Relaxed structures from a DFT study of SiCl4 adsorbed on GaN(10-10), with one OH on each top Ga and one H on each top N

They can include metastable forms and reference structures, such as a clean host or a free molecule. Learned potentials proposed many of the starting structures, and made any amorphous part.

A slab (Cl4Ga48H24N48O12Si), relaxed in r2SCAN+rVV10 with the first 66 atoms held:
137
Lattice="10.8451 0 0 -4.9375 9.0948 0 0 0 35" pbc="T T F"
H 3.904 1.335 5
H 6.695 2.85 5.001
H -1.358 4.366 5.001
H 1.434 5.881 5.001
H 4.227 7.397 5
H -3.826 8.913 5
O 1.875 0.175 5.474
O 4.667 1.692 5.474
O 7.458 3.207 5.474
O -0.595 4.723 5.474
O 2.197 6.238 5.474
O 4.99 7.754 5.474
H 8.355 1.286 6.27
H 0.302 2.801 6.27
H 3.094 4.317 6.27
H 5.886 5.833 6.27
H -2.167 7.349 6.27
H 0.626 8.865 6.27
Ga 1.416 0.73 7.147
Ga 4.208 2.245 7.147
Ga 7 3.761 7.147
Ga -1.053 5.277 7.147
Ga 1.739 6.793 7.147
Ga 4.531 8.308 7.147
N 8.535 0.926 7.213
N 0.482 2.442 7.213
N 3.275 3.957 7.213
N 6.067 5.473 7.213
N -1.986 6.989 7.213
N 0.806 8.505 7.213
Ga 6.812 0.773 8.089
N 3.098 0.956 8.089
Ga -1.241 2.288 8.089
N 5.89 2.471 8.09
Ga 1.551 3.804 8.089
N -2.163 3.987 8.09
Ga 4.343 5.32 8.089
N 0.629 5.503 8.089
Ga -3.71 6.836 8.089
N 3.421 7.019 8.089
Ga -0.918 8.352 8.089
N -4.632 8.535 8.089
Ga 0.002 0.001 9.917
N 7.124 0.199 9.915
Ga 2.794 1.516 9.917
N -0.929 1.715 9.915
Ga 5.586 3.032 9.918
N 1.863 3.231 9.915
Ga -2.467 4.548 9.918
N 4.656 4.747 9.915
Ga 0.325 6.064 9.917
N -3.397 6.262 9.915
Ga 3.117 7.58 9.917
N -0.605 7.778 9.915
Ga 5.424 0.001 10.837
N 1.702 0.199 10.839
Ga 8.216 1.518 10.838
N 4.494 1.715 10.839
Ga 0.163 3.033 10.837
N 7.285 3.231 10.84
Ga 2.955 4.549 10.837
N -0.767 4.746 10.839
Ga 5.747 6.064 10.838
N 2.025 6.262 10.839
Ga -2.306 7.58 10.837
N 4.817 7.778 10.839
Ga 1.396 0.76 12.675
N 8.524 0.957 12.664
Ga 4.189 2.273 12.673
N 0.469 2.475 12.681
Ga 6.983 3.792 12.668
N 3.254 3.983 12.675
Ga -1.069 5.305 12.671
N 6.055 5.505 12.665
Ga 1.721 6.821 12.67
N -2.002 7.018 12.664
Ga 4.516 8.34 12.672
N 0.786 8.531 12.663
Ga 6.817 0.759 13.575
N 3.09 0.963 13.599
Ga 9.607 2.272 13.592
N 5.893 2.475 13.584
Ga 1.562 3.784 13.609
N -2.163 3.987 13.59
Ga 4.355 5.306 13.573
N 0.634 5.496 13.592
Ga -3.702 6.829 13.583
N 3.425 7.016 13.585
Ga -0.917 8.343 13.585
N -4.633 8.541 13.605
Ga 0.001 0.022 15.44
N 7.128 0.192 15.382
Ga 2.808 1.511 15.446
N 9.913 1.715 15.428
Ga 5.589 3.036 15.416
Ga -2.481 4.569 15.411
N 4.664 4.742 15.401
Ga 0.312 6.094 15.408
N -3.399 6.265 15.407
Ga 3.111 7.603 15.407
N -0.618 7.773 15.401
N 1.871 3.222 15.485
N 1.718 0.174 16.313
N 4.546 1.669 16.261
Ga 0.138 3.033 16.348
N 7.312 3.2 16.287
Ga 2.979 4.561 16.317
N -0.761 4.744 16.276
Ga 5.768 6.051 16.325
N 2.042 6.237 16.275
N 4.832 7.75 16.294
Ga 0.512 9.044 16.345
Ga 8.211 1.473 16.359
Ga -2.29 7.554 16.367
H 7.124 3.535 17.236
H -0.97 5.104 17.215
H 1.823 6.6 17.213
H 4.618 8.087 17.24
H 1.624 0.495 17.285
H 4.325 1.853 17.261
O 0.739 8.221 17.944
O 8.298 0.638 17.973
O 5.907 5.315 18.001
O -2.169 6.792 18.008
O 0.189 2.501 18.096
O 3.505 4.299 18.123
H 4.433 4.637 18.3
H 3.382 3.347 18.549
H 1.359 8.713 18.497
H 6.587 5.729 18.55
H -1.562 7.269 18.588
H 8.567 1.209 18.7
Cl 3.243 1.632 19.048
Si -0.159 3.184 19.484
Cl 8.646 3.556 19.565
Cl 0.714 5.016 19.679
Cl 0.258 2.005 21.061

A slab (Cl4Ga48H24N48O12Si), relaxed in r2SCAN+rVV10 with the first 66 atoms held:
137
Lattice="10.8451 0 0 -4.9375 9.0948 0 0 0 35" pbc="T T F"
H 3.904 1.335 5
H 6.695 2.85 5.001
H -1.358 4.366 5.001
H 1.434 5.881 5.001
H 4.227 7.397 5
H -3.826 8.913 5
O 1.875 0.175 5.474
O 4.667 1.692 5.474
O 7.458 3.207 5.474
O -0.595 4.723 5.474
O 2.197 6.238 5.474
O 4.99 7.754 5.474
H 8.355 1.286 6.27
H 0.302 2.801 6.27
H 3.094 4.317 6.27
H 5.886 5.833 6.27
H -2.167 7.349 6.27
H 0.626 8.865 6.27
Ga 1.416 0.73 7.147
Ga 4.208 2.245 7.147
Ga 7 3.761 7.147
Ga -1.053 5.277 7.147
Ga 1.739 6.793 7.147
Ga 4.531 8.308 7.147
N 8.535 0.926 7.213
N 0.482 2.442 7.213
N 3.275 3.957 7.213
N 6.067 5.473 7.213
N -1.986 6.989 7.213
N 0.806 8.505 7.213
Ga 6.812 0.773 8.089
N 3.098 0.956 8.089
Ga -1.241 2.288 8.089
N 5.89 2.471 8.09
Ga 1.551 3.804 8.089
N -2.163 3.987 8.09
Ga 4.343 5.32 8.089
N 0.629 5.503 8.089
Ga -3.71 6.836 8.089
N 3.421 7.019 8.089
Ga -0.918 8.352 8.089
N -4.632 8.535 8.089
Ga 0.002 0.001 9.917
N 7.124 0.199 9.915
Ga 2.794 1.516 9.917
N -0.929 1.715 9.915
Ga 5.586 3.032 9.918
N 1.863 3.231 9.915
Ga -2.467 4.548 9.918
N 4.656 4.747 9.915
Ga 0.325 6.064 9.917
N -3.397 6.262 9.915
Ga 3.117 7.58 9.917
N -0.605 7.778 9.915
Ga 5.424 0.001 10.837
N 1.702 0.199 10.839
Ga 8.216 1.518 10.838
N 4.494 1.715 10.839
Ga 0.163 3.033 10.837
N 7.285 3.231 10.84
Ga 2.955 4.549 10.837
N -0.767 4.746 10.839
Ga 5.747 6.064 10.838
N 2.025 6.262 10.839
Ga -2.306 7.58 10.837
N 4.817 7.778 10.839
Ga 1.397 0.758 12.672
N 8.523 0.96 12.67
Ga 4.189 2.276 12.669
N 0.466 2.471 12.678
Ga 6.987 3.793 12.672
N 3.256 3.987 12.671
Ga -1.071 5.304 12.674
N 6.056 5.505 12.664
Ga 1.719 6.821 12.674
N -2.004 7.016 12.665
Ga 4.514 8.342 12.67
N 0.787 8.531 12.662
Ga 6.815 0.757 13.575
N 3.099 0.958 13.59
Ga -1.235 2.273 13.604
N 5.891 2.474 13.586
Ga 1.557 3.789 13.593
N -2.162 3.987 13.603
Ga 4.355 5.314 13.569
N 0.629 5.498 13.596
Ga -3.7 6.824 13.588
N 3.424 7.023 13.589
Ga -0.912 8.333 13.586
N -4.634 8.537 13.597
Ga 0.002 0.019 15.427
N 7.115 0.202 15.392
Ga 2.794 1.518 15.419
N -0.929 1.716 15.446
Ga 5.586 3.048 15.407
N 1.875 3.225 15.444
Ga -2.467 4.566 15.434
N 4.668 4.75 15.395
Ga 0.317 6.076 15.43
N 7.447 6.255 15.412
Ga 3.111 7.615 15.415
N -0.607 7.766 15.402
N 1.739 0.147 16.271
N 4.514 1.699 16.277
N 7.301 3.208 16.297
Ga 2.972 4.563 16.278
N -0.747 4.704 16.31
Ga 5.765 6.055 16.331
N 2.053 6.25 16.259
N 4.835 7.758 16.295
Ga 0.501 9.061 16.349
Ga 8.204 1.484 16.359
Ga 0.183 3.018 16.378
Ga -2.275 7.532 16.37
H 1.551 0.468 17.223
H 7.097 3.542 17.244
H 1.83 6.461 17.246
H 4.643 8.086 17.249
H 4.356 1.968 17.25
H -0.887 5.056 17.266
O 8.198 0.681 17.985
O 0.614 2.209 17.961
O 5.857 5.316 18.011
O -2.155 6.781 18.01
O 0.492 8.453 18.039
O 3.498 4.138 18.073
H 4.353 4.604 18.305
H -1.407 7.123 18.521
H 1.281 8.709 18.53
H 6.507 5.745 18.584
H 8.494 1.201 18.74
H 2.697 4.5 18.652
Cl 1.101 5.247 19.066
Si 0.42 1.851 19.489
Cl -4.764 8.898 19.594
Cl -1.267 2.695 20.278
Cl 2.024 2.241 20.655

A slab (Cl4Ga48H24N48O12Si), relaxed in r2SCAN+rVV10 with the first 66 atoms held:
137
Lattice="10.8451 0 0 -4.9375 9.0948 0 0 0 35" pbc="T T F"
H 3.904 1.335 5
H 6.695 2.85 5.001
H -1.358 4.366 5.001
H 1.434 5.881 5.001
H 4.227 7.397 5
H -3.826 8.913 5
O 1.875 0.175 5.474
O 4.667 1.692 5.474
O 7.458 3.207 5.474
O -0.595 4.723 5.474
O 2.197 6.238 5.474
O 4.99 7.754 5.474
H 8.355 1.286 6.27
H 0.302 2.801 6.27
H 3.094 4.317 6.27
H 5.886 5.833 6.27
H -2.167 7.349 6.27
H 0.626 8.865 6.27
Ga 1.416 0.73 7.147
Ga 4.208 2.245 7.147
Ga 7 3.761 7.147
Ga -1.053 5.277 7.147
Ga 1.739 6.793 7.147
Ga 4.531 8.308 7.147
N 8.535 0.926 7.213
N 0.482 2.442 7.213
N 3.275 3.957 7.213
N 6.067 5.473 7.213
N -1.986 6.989 7.213
N 0.806 8.505 7.213
Ga 6.812 0.773 8.089
N 3.098 0.956 8.089
Ga -1.241 2.288 8.089
N 5.89 2.471 8.09
Ga 1.551 3.804 8.089
N -2.163 3.987 8.09
Ga 4.343 5.32 8.089
N 0.629 5.503 8.089
Ga -3.71 6.836 8.089
N 3.421 7.019 8.089
Ga -0.918 8.352 8.089
N -4.632 8.535 8.089
Ga 0.002 0.001 9.917
N 7.124 0.199 9.915
Ga 2.794 1.516 9.917
N -0.929 1.715 9.915
Ga 5.586 3.032 9.918
N 1.863 3.231 9.915
Ga -2.467 4.548 9.918
N 4.656 4.747 9.915
Ga 0.325 6.064 9.917
N -3.397 6.262 9.915
Ga 3.117 7.58 9.917
N -0.605 7.778 9.915
Ga 5.424 0.001 10.837
N 1.702 0.199 10.839
Ga 8.216 1.518 10.838
N 4.494 1.715 10.839
Ga 0.163 3.033 10.837
N 7.285 3.231 10.84
Ga 2.955 4.549 10.837
N -0.767 4.746 10.839
Ga 5.747 6.064 10.838
N 2.025 6.262 10.839
Ga -2.306 7.58 10.837
N 4.817 7.778 10.839
Ga 1.398 0.76 12.671
N 8.521 0.957 12.667
Ga 4.189 2.275 12.672
N 0.468 2.473 12.668
Ga 6.981 3.791 12.672
N 3.26 3.988 12.668
Ga -1.071 5.307 12.671
N 6.051 5.503 12.668
Ga 1.721 6.823 12.671
N -2 7.021 12.669
Ga 4.512 8.338 12.67
N 0.79 8.535 12.669
Ga 6.82 0.761 13.587
N 3.098 0.957 13.595
Ga -1.232 2.275 13.587
N 5.889 2.473 13.594
Ga 1.559 3.791 13.589
N -2.163 3.987 13.592
Ga 4.352 5.306 13.59
N 0.628 5.505 13.594
Ga -3.702 6.822 13.585
N 3.422 7.019 13.592
Ga -0.909 8.339 13.592
N -4.632 8.535 13.59
Ga -0.007 0.015 15.414
N 7.129 0.201 15.411
Ga 2.787 1.532 15.421
N -0.925 1.714 15.414
Ga 5.579 3.047 15.421
N 1.866 3.23 15.417
Ga -2.474 4.563 15.416
N 4.657 4.744 15.418
Ga 0.317 6.081 15.419
N -3.395 6.261 15.41
Ga 3.11 7.597 15.416
N -0.604 7.78 15.424
N 1.717 0.168 16.29
N 4.511 1.685 16.294
N 7.306 3.2 16.294
N -0.749 4.717 16.292
N 2.042 6.237 16.288
N 4.837 7.746 16.29
Ga 8.234 1.486 16.356
Ga 0.178 3.004 16.354
Ga 2.969 4.523 16.357
Ga 5.765 6.034 16.357
Ga -2.294 7.548 16.356
Ga 0.508 9.069 16.36
H 1.507 0.52 17.229
H 4.315 2.026 17.241
H 7.102 3.555 17.234
H -0.954 5.063 17.235
H 1.842 6.584 17.233
H 4.633 8.098 17.232
O 8.472 0.778 18.019
O 0.388 2.316 18.028
O 3.168 3.863 18.041
O 6.007 5.351 18.027
O -2.105 6.82 18.018
O 0.785 8.405 18.034
H 1.556 8.828 18.439
H 9.178 1.231 18.498
H 1.102 2.758 18.506
H 3.896 4.295 18.506
H 6.742 5.795 18.473
H -1.456 7.291 18.554
Cl 2.885 0.733 19.676
Cl 5.788 2.36 19.719
Si 4.505 1.221 20.794
Cl 0.491 8.635 21.423
Cl 3.877 2.285 22.395

A slab (Cl4Ga48H24N48O12Si), relaxed in r2SCAN+rVV10 with the first 66 atoms held:
137
Lattice="10.8451 0 0 -4.9375 9.0948 0 0 0 35" pbc="T T F"
H 3.904 1.335 5
H 6.695 2.85 5.001
H -1.358 4.366 5.001
H 1.434 5.881 5.001
H 4.227 7.397 5
H -3.826 8.913 5
O 1.875 0.175 5.474
O 4.667 1.692 5.474
O 7.458 3.207 5.474
O -0.595 4.723 5.474
O 2.197 6.238 5.474
O 4.99 7.754 5.474
H 8.355 1.286 6.27
H 0.302 2.801 6.27
H 3.094 4.317 6.27
H 5.886 5.833 6.27
H -2.167 7.349 6.27
H 0.626 8.865 6.27
Ga 1.416 0.73 7.147
Ga 4.208 2.245 7.147
Ga 7 3.761 7.147
Ga -1.053 5.277 7.147
Ga 1.739 6.793 7.147
Ga 4.531 8.308 7.147
N 8.535 0.926 7.213
N 0.482 2.442 7.213
N 3.275 3.957 7.213
N 6.067 5.473 7.213
N -1.986 6.989 7.213
N 0.806 8.505 7.213
Ga 6.812 0.773 8.089
N 3.098 0.956 8.089
Ga -1.241 2.288 8.089
N 5.89 2.471 8.09
Ga 1.551 3.804 8.089
N -2.163 3.987 8.09
Ga 4.343 5.32 8.089
N 0.629 5.503 8.089
Ga -3.71 6.836 8.089
N 3.421 7.019 8.089
Ga -0.918 8.352 8.089
N -4.632 8.535 8.089
Ga 0.002 0.001 9.917
N 7.124 0.199 9.915
Ga 2.794 1.516 9.917
N -0.929 1.715 9.915
Ga 5.586 3.032 9.918
N 1.863 3.231 9.915
Ga -2.467 4.548 9.918
N 4.656 4.747 9.915
Ga 0.325 6.064 9.917
N -3.397 6.262 9.915
Ga 3.117 7.58 9.917
N -0.605 7.778 9.915
Ga 5.424 0.001 10.837
N 1.702 0.199 10.839
Ga 8.216 1.518 10.838
N 4.494 1.715 10.839
Ga 0.163 3.033 10.837
N 7.285 3.231 10.84
Ga 2.955 4.549 10.837
N -0.767 4.746 10.839
Ga 5.747 6.064 10.838
N 2.025 6.262 10.839
Ga -2.306 7.58 10.837
N 4.817 7.778 10.839
Ga 1.397 0.759 12.673
N 8.523 0.959 12.677
Ga 4.189 2.276 12.669
N 0.464 2.469 12.672
Ga 6.982 3.789 12.672
N 3.261 3.989 12.664
Ga -1.071 5.306 12.67
N 6.051 5.503 12.666
Ga 1.723 6.823 12.672
N -2.005 7.017 12.665
Ga 4.512 8.34 12.673
N 0.794 8.536 12.665
Ga 6.818 0.757 13.589
N 3.099 0.958 13.589
Ga -1.229 2.272 13.605
N 5.889 2.47 13.592
Ga 1.561 3.79 13.582
N -2.16 3.983 13.591
Ga 4.349 5.309 13.583
N 0.632 5.501 13.586
Ga 7.138 6.825 13.585
N 3.422 7.024 13.601
Ga -0.911 8.339 13.578
N -4.637 8.54 13.599
Ga 0.006 0.006 15.434
N 7.126 0.198 15.425
Ga 2.791 1.53 15.419
Ga 5.568 3.051 15.413
N 1.867 3.228 15.404
Ga -2.475 4.574 15.409
N 4.652 4.746 15.405
Ga 0.321 6.081 15.409
N 7.44 6.258 15.406
Ga 3.115 7.594 15.432
N -0.598 7.773 15.39
N -0.925 1.71 15.465
N 1.741 0.157 16.27
Ga 8.202 1.516 16.345
N 4.517 1.683 16.297
N 7.293 3.221 16.273
Ga 2.971 4.522 16.343
N -0.753 4.724 16.28
N 2.043 6.231 16.291
Ga -2.28 7.534 16.339
N 4.841 7.747 16.308
Ga 0.188 3.03 16.363
Ga 5.763 6.025 16.358
Ga 0.488 9.055 16.358
H 4.309 2.027 17.241
H 7.097 3.557 17.223
H -0.958 5.077 17.223
H 1.825 6.571 17.234
H 1.567 0.389 17.253
H 4.7 8.053 17.276
O 3.163 3.81 18.012
O 5.899 5.282 18.009
O -2.064 6.818 17.989
O 0.616 8.261 17.99
O 0.584 2.603 18.099
H 1.433 3.012 18.356
Cl 8.316 0.973 18.462
H 3.868 4.246 18.509
H -1.363 7.275 18.475
H 6.498 5.763 18.594
H 1.183 8.743 18.602
H 0.483 1.222 18.706
O 0.568 0.236 18.976
Cl 3.243 0.241 20.352
Si -3.714 9.016 20.402
Cl 6.777 7.074 20.873
Cl 0.45 1.107 21.856

A slab (Cl4Ga48H24N48O12Si), relaxed in r2SCAN+rVV10 with the first 66 atoms held:
137
Lattice="10.8451 0 0 -4.9375 9.0948 0 0 0 35" pbc="T T F"
H 3.904 1.335 5
H 6.695 2.85 5.001
H -1.358 4.366 5.001
H 1.434 5.881 5.001
H 4.227 7.397 5
H -3.826 8.913 5
O 1.875 0.175 5.474
O 4.667 1.692 5.474
O 7.458 3.207 5.474
O -0.595 4.723 5.474
O 2.197 6.238 5.474
O 4.99 7.754 5.474
H 8.355 1.286 6.27
H 0.302 2.801 6.27
H 3.094 4.317 6.27
H 5.886 5.833 6.27
H -2.167 7.349 6.27
H 0.626 8.865 6.27
Ga 1.416 0.73 7.147
Ga 4.208 2.245 7.147
Ga 7 3.761 7.147
Ga -1.053 5.277 7.147
Ga 1.739 6.793 7.147
Ga 4.531 8.308 7.147
N 8.535 0.926 7.213
N 0.482 2.442 7.213
N 3.275 3.957 7.213
N 6.067 5.473 7.213
N -1.986 6.989 7.213
N 0.806 8.505 7.213
Ga 6.812 0.773 8.089
N 3.098 0.956 8.089
Ga -1.241 2.288 8.089
N 5.89 2.471 8.09
Ga 1.551 3.804 8.089
N -2.163 3.987 8.09
Ga 4.343 5.32 8.089
N 0.629 5.503 8.089
Ga -3.71 6.836 8.089
N 3.421 7.019 8.089
Ga -0.918 8.352 8.089
N -4.632 8.535 8.089
Ga 0.002 0.001 9.917
N 7.124 0.199 9.915
Ga 2.794 1.516 9.917
N -0.929 1.715 9.915
Ga 5.586 3.032 9.918
N 1.863 3.231 9.915
Ga -2.467 4.548 9.918
N 4.656 4.747 9.915
Ga 0.325 6.064 9.917
N -3.397 6.262 9.915
Ga 3.117 7.58 9.917
N -0.605 7.778 9.915
Ga 5.424 0.001 10.837
N 1.702 0.199 10.839
Ga 8.216 1.518 10.838
N 4.494 1.715 10.839
Ga 0.163 3.033 10.837
N 7.285 3.231 10.84
Ga 2.955 4.549 10.837
N -0.767 4.746 10.839
Ga 5.747 6.064 10.838
N 2.025 6.262 10.839
Ga -2.306 7.58 10.837
N 4.817 7.778 10.839
Ga 1.397 0.76 12.669
N 8.517 0.953 12.673
Ga 4.19 2.274 12.671
N 0.469 2.473 12.664
Ga 6.982 3.79 12.671
N 3.259 3.987 12.665
Ga -1.069 5.307 12.672
N 6.048 5.502 12.665
Ga 1.72 6.824 12.673
N -1.998 7.02 12.665
Ga 4.513 8.338 12.673
N 0.793 8.538 12.676
Ga 6.824 0.756 13.605
N 3.097 0.954 13.592
Ga -1.231 2.274 13.582
N 5.893 2.467 13.592
Ga 1.558 3.793 13.584
N -2.16 3.986 13.586
Ga 4.347 5.309 13.586
N 0.63 5.508 13.601
Ga -3.703 6.824 13.577
N 3.417 7.025 13.599
Ga -0.912 8.336 13.588
N -4.63 8.537 13.589
Ga 0 0.015 15.419
Ga 2.777 1.535 15.413
N -0.925 1.712 15.404
Ga 5.579 3.059 15.41
N 1.86 3.231 15.407
Ga -2.471 4.565 15.41
N 4.649 4.743 15.407
Ga 0.324 6.079 15.432
N -3.389 6.258 15.389
Ga 3.122 7.586 15.434
N -0.603 7.778 15.425
N 7.128 0.195 15.464
Ga 5.41 0.001 16.344
N 1.726 0.167 16.297
N 4.501 1.706 16.274
Ga 0.179 3.006 16.345
N 7.301 3.208 16.281
N -0.748 4.715 16.291
Ga 5.775 6.02 16.339
N 2.049 6.232 16.308
N 4.856 7.736 16.27
Ga 8.242 1.513 16.363
Ga 2.973 4.511 16.359
Ga -2.303 7.539 16.357
H 1.517 0.51 17.241
H 4.306 2.041 17.223
H 7.096 3.562 17.223
H -0.967 5.057 17.233
H 1.909 6.537 17.276
H 4.684 7.973 17.252
O 0.369 2.292 18.012
O 3.113 3.775 18.013
O 6.004 5.307 17.988
O -2.168 6.74 17.986
O 8.635 1.069 18.095
H 9.482 1.477 18.358
H 1.071 2.729 18.515
H 6.716 5.762 18.462
Cl 0.583 8.556 18.462
H 3.718 4.257 18.593
H -1.602 7.223 18.599
H 3.575 8.772 18.711
O 3.662 7.792 18.99
Cl 6.386 7.932 20.247
Si 4.388 7.516 20.391
Cl 4.142 5.565 20.888
Cl 3.628 8.678 21.871

A slab (Ga48H24N48O12), relaxed in r2SCAN+rVV10 with the first 66 atoms held:
132
Lattice="10.8451 0 0 -4.9375 9.0948 0 0 0 31" pbc="T T F"
H 3.904 1.335 5
H 6.695 2.85 5.001
H -1.358 4.366 5.001
H 1.434 5.881 5.001
H 4.227 7.397 5
H -3.826 8.913 5
O 1.875 0.175 5.474
O 4.667 1.692 5.474
O 7.458 3.207 5.474
O -0.595 4.723 5.474
O 2.197 6.238 5.474
O 4.99 7.754 5.474
H 8.355 1.286 6.27
H 0.302 2.801 6.27
H 3.094 4.317 6.27
H 5.886 5.833 6.27
H -2.167 7.349 6.27
H 0.626 8.865 6.27
Ga 1.416 0.73 7.147
Ga 4.208 2.245 7.147
Ga 7 3.761 7.147
Ga -1.053 5.277 7.147
Ga 1.739 6.793 7.147
Ga 4.531 8.308 7.147
N 8.535 0.926 7.213
N 0.482 2.442 7.213
N 3.275 3.957 7.213
N 6.067 5.473 7.213
N -1.986 6.989 7.213
N 0.806 8.505 7.213
Ga 6.812 0.773 8.089
N 3.098 0.956 8.089
Ga -1.241 2.288 8.089
N 5.89 2.471 8.09
Ga 1.551 3.804 8.089
N -2.163 3.987 8.09
Ga 4.343 5.32 8.089
N 0.629 5.503 8.089
Ga -3.71 6.836 8.089
N 3.421 7.019 8.089
Ga -0.918 8.352 8.089
N -4.632 8.535 8.089
Ga 0.002 0.001 9.917
N 7.124 0.199 9.915
Ga 2.794 1.516 9.917
N -0.929 1.715 9.915
Ga 5.586 3.032 9.918
N 1.863 3.231 9.915
Ga -2.467 4.548 9.918
N 4.656 4.747 9.915
Ga 0.325 6.064 9.917
N -3.397 6.262 9.915
Ga 3.117 7.58 9.917
N -0.605 7.778 9.915
Ga 5.424 0.001 10.837
N 1.702 0.199 10.839
Ga 8.216 1.518 10.838
N 4.494 1.715 10.839
Ga 0.163 3.033 10.837
N 7.285 3.231 10.84
Ga 2.955 4.549 10.837
N -0.767 4.746 10.839
Ga 5.747 6.064 10.838
N 2.025 6.262 10.839
Ga -2.306 7.58 10.837
N 4.817 7.778 10.839
Ga 1.397 0.76 12.669
N 8.516 0.953 12.67
Ga 4.191 2.277 12.671
N 0.466 2.471 12.662
Ga 6.98 3.791 12.672
N 3.264 3.991 12.671
Ga -1.071 5.307 12.67
N 6.046 5.502 12.671
Ga 1.724 6.823 12.673
N -1.998 7.02 12.663
Ga 4.511 8.336 12.673
N 0.796 8.537 12.669
Ga 6.821 0.757 13.597
N 3.1 0.954 13.587
Ga -1.233 2.273 13.581
N 5.89 2.472 13.598
Ga 1.557 3.792 13.578
N -2.162 3.986 13.588
Ga 4.351 5.306 13.608
N 0.63 5.507 13.593
Ga -3.701 6.824 13.579
N 3.42 7.02 13.607
Ga -0.906 8.337 13.582
N -4.632 8.536 13.588
Ga -0.005 0.01 15.415
N 7.122 0.193 15.439
Ga 2.78 1.538 15.407
N 9.913 1.706 15.403
Ga 5.577 3.055 15.422
N 1.853 3.229 15.393
Ga -2.478 4.565 15.411
N 4.653 4.749 15.448
Ga 0.321 6.074 15.421
N -3.389 6.266 15.394
Ga 3.113 7.587 15.438
N -0.593 7.778 15.41
N 1.723 0.168 16.284
N 4.501 1.698 16.294
Ga 0.178 2.999 16.339
N 7.302 3.201 16.294
N -0.753 4.711 16.285
N 2.039 6.228 16.317
Ga -2.287 7.549 16.337
N 4.842 7.743 16.302
Ga 8.238 1.498 16.352
Ga 2.963 4.499 16.382
Ga 5.785 6.031 16.382
Ga 0.481 9.086 16.352
H 1.537 0.523 17.227
H 4.277 2.09 17.218
H 7.106 3.584 17.228
H -0.954 5.052 17.231
H 4.673 8.104 17.246
H 1.858 6.551 17.271
O 8.779 0.977 18.021
O 0.607 2.422 18.013
O 3.243 3.77 18.016
O 6.225 5.397 18.018
O -2.032 6.875 18.013
O 0.713 8.442 18.057
H 2.418 3.395 18.359
H 6.99 5.875 18.373
H -1.267 7.29 18.433
H -0.17 2.048 18.454
H 8.066 0.668 18.588
H 0.547 9.085 18.752
